Relaxed structures: Pb2SnBr6

One point defect at a time was put into Pb2SnBr6: Pb-on-Br antisite (site 2 of 3); Sn vacancy. The perfect cell has 36 atoms. Its lattice was held, and the atoms relaxed.

Pb2SnBr6 (R-3m), relaxed in LDA (CP2K):
{"group": "R-3m", "cell": {"a": 4.273, "c": 54.58}, "sites": [["Br", "6c", 0, 0, 0.0802], ["Br", "6c", 0, 0, 0.1916], ["Br", "6c", 0, 0, 0.3033], ["Pb", "6c", 0, 0, 0.4443], ["Sn", "3a", 0, 0, 0]]}

A neutral Pb-on-Br antisite (site 2 of 3) in Pb2SnBr6 (R-3m), 36-atom cell, spin-polarized, relaxed in r2SCAN+rVV10 (our DFT code):
{"group": "R3m", "cell": {"a": 8.749, "c": 56.483}, "sites": [["Br", "3a", 0, 0, 0.1943], ["Br", "3a", 0, 0, 0.3072], ["Br", "3a", 0, 0, 0.4189], ["Br", "3a", 0, 0, 0.5803], ["Br", "3a", 0, 0, 0.8033], ["Br", "9b", 0.1712, 0.3425, 0.0274], ["Br", "9b", 0.1725, 0.345, 0.9138], ["Br", "9b", 0.1725, 0.345, 0.7543], ["Br", "9b", 0.1728, 0.3456, 0.6401], ["Br", "9b", 0.1847, 0.3694, 0.139], ["Br", "9b", 0.1847, 0.3694, 0.5289], ["Pb", "3a", 0, 0, 0.0567], ["Pb", "3a", 0, 0, 0.6845], ["Pb", "3a", 0, 0, 0.9415], ["Pb", "9b", 0.0013, 0.5006, 0.944], ["Pb", "9b", 0.1703, 0.3405, 0.3904], ["Sn", "3a", 0, 0, 0.5027], ["Sn", "9b", 0.0058, 0.5029, 0.499]]}

A neutral Pb-on-Br antisite (site 2 of 3) in Pb2SnBr6 (R-3m), 36-atom cell, spin-polarized, relaxed in rVV10 (our DFT code):
{"group": "R3m", "cell": {"a": 8.852, "c": 55.838}, "sites": [["Br", "3a", 0, 0, 0.1957], ["Br", "3a", 0, 0, 0.3081], ["Br", "3a", 0, 0, 0.42], ["Br", "3a", 0, 0, 0.5798], ["Br", "3a", 0, 0, 0.803], ["Br", "9b", 0.1694, 0.3387, 0.6416], ["Br", "9b", 0.1694, 0.3388, 0.9132], ["Br", "9b", 0.1695, 0.339, 0.026], ["Br", "9b", 0.1704, 0.3409, 0.7546], ["Br", "9b", 0.1747, 0.3495, 0.5301], ["Br", "9b", 0.1749, 0.3498, 0.1376], ["Pb", "3a", 0, 0, 0.0564], ["Pb", "3a", 0, 0, 0.6832], ["Pb", "3a", 0, 0, 0.9428], ["Pb", "9b", 0.0016, 0.5008, 0.9439], ["Pb", "9b", 0.17, 0.34, 0.39], ["Sn", "3a", 0, 0, 0.5019], ["Sn", "9b", 0.0021, 0.501, 0.4993]]}

A neutral Pb-on-Br antisite (site 2 of 3) in Pb2SnBr6 (R-3m), 36-atom cell, spin-polarized, relaxed in LDA (CP2K):
{"group": "R3m", "cell": {"a": 8.546, "c": 54.58}, "sites": [["Br", "3a", 0, 0, 0.196], ["Br", "3a", 0, 0, 0.3081], ["Br", "3a", 0, 0, 0.4192], ["Br", "3a", 0, 0, 0.5796], ["Br", "3a", 0, 0, 0.8024], ["Br", "9b", 0.1679, 0.3358, 0.6419], ["Br", "9b", 0.1682, 0.3365, 0.9134], ["Br", "9b", 0.1705, 0.3409, 0.026], ["Br", "9b", 0.1711, 0.3422, 0.7545], ["Br", "9b", 0.1779, 0.3559, 0.5302], ["Br", "9b", 0.1783, 0.3567, 0.1373], ["Pb", "3a", 0, 0, 0.0563], ["Pb", "3a", 0, 0, 0.6846], ["Pb", "3a", 0, 0, 0.9435], ["Pb", "9b", 0.001, 0.5005, 0.944], ["Pb", "9b", 0.1713, 0.3426, 0.3895], ["Sn", "3a", 0, 0, 0.5028], ["Sn", "9b", 0.0019, 0.5009, 0.499]]}

A neutral Sn vacancy in Pb2SnBr6 (R-3m), 36-atom cell, relaxed in r2SCAN+rVV10 (our DFT code):
{"group": "C2", "cell": {"a": 15.153, "b": 8.749, "c": 19.493, "beta": 105.02}, "sites": [["Br", "4c", 0.0433, 0.7208, 0.4203], ["Br", "4c", 0.0469, 0.2977, 0.4219], ["Br", "4c", 0.0576, 0.2516, 0.9197], ["Br", "4c", 0.0596, 0.7413, 0.92], ["Br", "4c", 0.0782, 0.9986, 0.7403], ["Br", "4c", 0.0835, 0.4977, 0.7432], ["Br", "4c", 0.1659, 0.2397, 0.2601], ["Br", "4c", 0.1692, 0.7527, 0.2617], ["Br", "4c", 0.1736, 0.5189, 0.5833], ["Br", "4c", 0.19, 0.9722, 0.5802], ["Br", "4c", 0.1908, 0.4973, 0.0798], ["Br", "4c", 0.1942, 0.9982, 0.0793], ["Pb", "4c", 0.0545, 0.9962, 0.1678], ["Pb", "4c", 0.0564, 0.4974, 0.1716], ["Pb", "4c", 0.1949, 0.2466, 0.8305], ["Pb", "4c", 0.1952, 0.7484, 0.8299], ["Sn", "2b", 0, 0.5044, 0.5], ["Sn", "4c", 0.2365, 0.7628, 0.5]]}

A neutral Sn vacancy in Pb2SnBr6 (R-3m), 36-atom cell, relaxed in rVV10 (our DFT code):
{"group": "C2", "cell": {"a": 15.332, "b": 8.852, "c": 19.302, "beta": 105.35}, "sites": [["Br", "4c", 0.0432, 0.7205, 0.4174], ["Br", "4c", 0.0478, 0.291, 0.4204], ["Br", "4c", 0.0588, 0.2495, 0.9228], ["Br", "4c", 0.0602, 0.744, 0.9229], ["Br", "4c", 0.0774, 0.9986, 0.7363], ["Br", "4c", 0.0819, 0.4964, 0.7416], ["Br", "4c", 0.1673, 0.2424, 0.2633], ["Br", "4c", 0.1698, 0.7509, 0.2644], ["Br", "4c", 0.1771, 0.5127, 0.5866], ["Br", "4c", 0.1908, 0.4963, 0.0765], ["Br", "4c", 0.1925, 0.9842, 0.5803], ["Br", "4c", 0.1928, 0.9981, 0.0772], ["Pb", "4c", 0.0547, 0.9965, 0.1689], ["Pb", "4c", 0.0564, 0.4974, 0.1703], ["Pb", "4c", 0.1948, 0.7488, 0.8295], ["Pb", "4c", 0.1949, 0.2457, 0.8305], ["Sn", "2b", 0, 0.5054, 0.5], ["Sn", "4c", 0.2439, 0.7645, 0.4991]]}

A neutral Sn vacancy in Pb2SnBr6 (R-3m), 36-atom cell, relaxed in LDA (CP2K):
{"group": "C2", "cell": {"a": 14.802, "b": 8.546, "c": 18.85, "beta": 105.17}, "sites": [["Br", "4c", 0.0429, 0.7258, 0.9169], ["Br", "4c", 0.0472, 0.2932, 0.9197], ["Br", "4c", 0.0593, 0.2539, 0.4233], ["Br", "4c", 0.0606, 0.7439, 0.4234], ["Br", "4c", 0.0774, 0.0003, 0.2374], ["Br", "4c", 0.0822, 0.499, 0.2409], ["Br", "4c", 0.1669, 0.2425, 0.7624], ["Br", "4c", 0.1693, 0.7551, 0.7636], ["Br", "4c", 0.1779, 0.5167, 0.0874], ["Br", "4c", 0.1903, 0.4989, 0.5766], ["Br", "4c", 0.1933, 0, 0.5762], ["Br", "4c", 0.1953, 0.9823, 0.0824], ["Pb", "4c", 0.0543, 0.9989, 0.6676], ["Pb", "4c", 0.0561, 0.4995, 0.6706], ["Pb", "4c", 0.1949, 0.2486, 0.3307], ["Pb", "4c", 0.195, 0.7501, 0.3302], ["Sn", "2a", 0, 0.5098, 0], ["Sn", "4c", 0.2458, 0.7626, 0.9976]]}
